Relaxed surfaces of CV2Ag6 (R-3m)

Miller indices refer to the conventional cell with roughly a = 2.9 Å, c = 55.9 Å. A slab's termination, or an adsorbate's site, needn't be the most stable one. Unless it was free, the lattice is the bulk crystal's, which may come from another functional.

A (0001) slab (6 Ag, 1 C and 2 V atoms), relaxed in r2SCAN with the first 4 atoms held:
9
Lattice="2.9135 0 0 -1.4568 2.5232 0 0 0 30.8142" pbc="T T F"
Ag 0 0 6.044
Ag 0 1.682 8.392
Ag 1.457 0.841 10.758
Ag 0 0 13.141
V 1.457 0.841 15.452
C 0 1.682 16.522
V 0 0 17.594
Ag 1.457 0.841 19.894
Ag 0 0 22.245

A (0001) slab with O added as an adsorbate (42 Ag, 7 C, 1 O and 14 V atoms), relaxed in r2SCAN with the first 35 atoms held:
64
Lattice="-1.4568 7.5696 0 -7.2838 2.5232 0 0 0 30.8142" pbc="T T F"
Ag 0 0 6.073
Ag -4.37 2.523 6.073
Ag -1.457 2.523 6.073
Ag -5.827 5.046 6.073
Ag -2.914 5.046 6.073
Ag -7.284 7.57 6.073
Ag -4.37 7.57 6.073
Ag -1.457 0.841 8.423
Ag -5.827 3.364 8.423
Ag -2.914 3.364 8.423
Ag -7.284 5.887 8.423
Ag -4.37 5.887 8.423
Ag -1.457 5.887 8.423
Ag -5.827 8.411 8.423
V 0 0 10.722
V -4.37 2.523 10.722
V -1.457 2.523 10.722
V -5.827 5.046 10.722
V -2.914 5.046 10.722
V -7.284 7.57 10.722
V -4.37 7.57 10.722
C -2.914 1.682 11.793
C -7.284 4.205 11.793
C -4.37 4.205 11.793
C -1.457 4.205 11.793
C -5.827 6.729 11.793
C -2.914 6.729 11.793
C -7.284 9.252 11.793
V -1.457 0.841 12.864
V -5.827 3.364 12.864
V -2.914 3.364 12.864
V -7.284 5.887 12.864
V -4.37 5.887 12.864
V -1.457 5.887 12.864
V -5.827 8.411 12.864
Ag -4.369 2.519 15.176
Ag -1.452 2.527 15.178
Ag -5.832 5.048 15.176
Ag -2.91 5.05 15.176
Ag -7.284 7.57 15.184
Ag -4.376 7.572 15.178
Ag -1.456 7.563 15.178
Ag -1.457 0.841 17.546
Ag -5.827 3.368 17.56
Ag -2.917 3.362 17.56
Ag -7.28 5.891 17.582
Ag -4.367 5.886 17.56
Ag -1.455 5.882 17.582
Ag -5.832 8.412 17.582
Ag -2.902 1.669 19.926
Ag -7.301 4.202 19.926
Ag -4.37 4.205 19.905
Ag -1.465 4.187 19.932
Ag -5.807 6.731 19.932
Ag -2.908 6.745 19.926
Ag -7.296 9.268 19.932
Ag -4.362 2.533 22.235
Ag -5.823 5.035 22.235
Ag -2.926 5.048 22.235
Ag -7.284 7.57 22.225
Ag -1.466 2.648 22.331
Ag -4.473 7.499 22.331
Ag -8.628 10.039 22.331
O -1.457 0.841 23.429

A (0001) slab with O added as an adsorbate (42 Ag, 7 C, 1 O and 14 V atoms), relaxed in r2SCAN with the first 28 atoms held:
64
Lattice="-1.4568 7.5696 0 -7.2838 2.5232 0 0 0 30.8142" pbc="T T F"
Ag 0 0 6.044
Ag -4.37 2.523 6.044
Ag -1.457 2.523 6.044
Ag -5.827 5.046 6.044
Ag -2.914 5.046 6.044
Ag -7.284 7.57 6.044
Ag -4.37 7.57 6.044
Ag -2.914 1.682 8.392
Ag -7.284 4.205 8.392
Ag -4.37 4.205 8.392
Ag -1.457 4.205 8.392
Ag -5.827 6.729 8.392
Ag -2.914 6.729 8.392
Ag -7.284 9.252 8.392
Ag -1.457 0.841 10.758
Ag -5.827 3.364 10.758
Ag -2.914 3.364 10.758
Ag -7.284 5.887 10.758
Ag -4.37 5.887 10.758
Ag -1.457 5.887 10.758
Ag -5.827 8.411 10.758
Ag 0 0 13.141
Ag -4.37 2.523 13.141
Ag -1.457 2.523 13.141
Ag -5.827 5.046 13.141
Ag -2.914 5.046 13.141
Ag -7.284 7.57 13.141
Ag -4.37 7.57 13.141
V -1.454 0.837 15.451
V -5.828 3.365 15.455
V -2.911 3.369 15.451
V -7.283 5.888 15.455
V -4.37 5.886 15.455
V -1.457 5.887 15.454
V -5.832 8.41 15.451
C -2.914 1.682 16.51
C -7.287 4.207 16.523
C -4.37 4.202 16.523
C -1.454 4.202 16.527
C -5.824 6.731 16.523
C -2.917 6.727 16.527
C -7.283 9.256 16.527
V -0.001 0.001 17.592
V -4.365 2.522 17.594
V -1.46 2.519 17.594
V -5.827 5.046 17.593
V -2.914 5.045 17.592
V -7.282 7.569 17.592
V -4.372 7.575 17.594
Ag -1.464 0.854 19.898
Ag -5.81 3.348 19.896
Ag -2.921 3.352 19.898
Ag -7.306 5.881 19.896
Ag -4.365 5.91 19.896
Ag -1.457 5.887 19.876
Ag -5.813 8.41 19.898
Ag -5.827 5.046 22.194
Ag -2.904 5.046 22.213
Ag -7.288 7.578 22.213
Ag -1.462 7.561 22.213
Ag -4.482 2.582 22.317
Ag -1.35 2.591 22.317
Ag -4.365 7.443 22.317
O -2.914 1.682 23.411

A (0001) slab with O added as an adsorbate (42 Ag, 7 C, 1 O and 14 V atoms), relaxed in r2SCAN with the first 35 atoms held:
64
Lattice="-1.4568 7.5696 0 -7.2838 2.5232 0 0 0 30.8142" pbc="T T F"
Ag 0 0 6.073
Ag -4.37 2.523 6.073
Ag -1.457 2.523 6.073
Ag -5.827 5.046 6.073
Ag -2.914 5.046 6.073
Ag -7.284 7.57 6.073
Ag -4.37 7.57 6.073
Ag -1.457 0.841 8.423
Ag -5.827 3.364 8.423
Ag -2.914 3.364 8.423
Ag -7.284 5.887 8.423
Ag -4.37 5.887 8.423
Ag -1.457 5.887 8.423
Ag -5.827 8.411 8.423
V 0 0 10.722
V -4.37 2.523 10.722
V -1.457 2.523 10.722
V -5.827 5.046 10.722
V -2.914 5.046 10.722
V -7.284 7.57 10.722
V -4.37 7.57 10.722
C -2.914 1.682 11.793
C -7.284 4.205 11.793
C -4.37 4.205 11.793
C -1.457 4.205 11.793
C -5.827 6.729 11.793
C -2.914 6.729 11.793
C -7.284 9.252 11.793
V -1.457 0.841 12.864
V -5.827 3.364 12.864
V -2.914 3.364 12.864
V -7.284 5.887 12.864
V -4.37 5.887 12.864
V -1.457 5.887 12.864
V -5.827 8.411 12.864
Ag -4.366 2.522 15.182
Ag -1.46 2.52 15.182
Ag -5.827 5.046 15.169
Ag -2.909 5.045 15.177
Ag -7.285 7.574 15.177
Ag -4.372 7.574 15.182
Ag -1.46 7.566 15.177
Ag -1.459 0.835 17.575
Ag -5.832 3.372 17.558
Ag -2.907 3.365 17.575
Ag -7.275 5.888 17.558
Ag -4.375 5.879 17.558
Ag -1.457 5.887 17.575
Ag -5.831 8.416 17.575
Ag -7.31 4.214 19.916
Ag -4.365 4.179 19.916
Ag -1.437 4.191 19.923
Ag -5.807 6.747 19.916
Ag -2.936 6.719 19.923
Ag -7.281 9.276 19.923
Ag -2.914 1.682 19.966
Ag -5.827 5.046 22.205
Ag -2.905 5.047 22.237
Ag -7.289 7.577 22.237
Ag -1.461 7.562 22.237
Ag -4.486 2.579 22.358
Ag -1.35 2.596 22.358
Ag -4.361 7.441 22.358
O -2.914 1.682 23.458
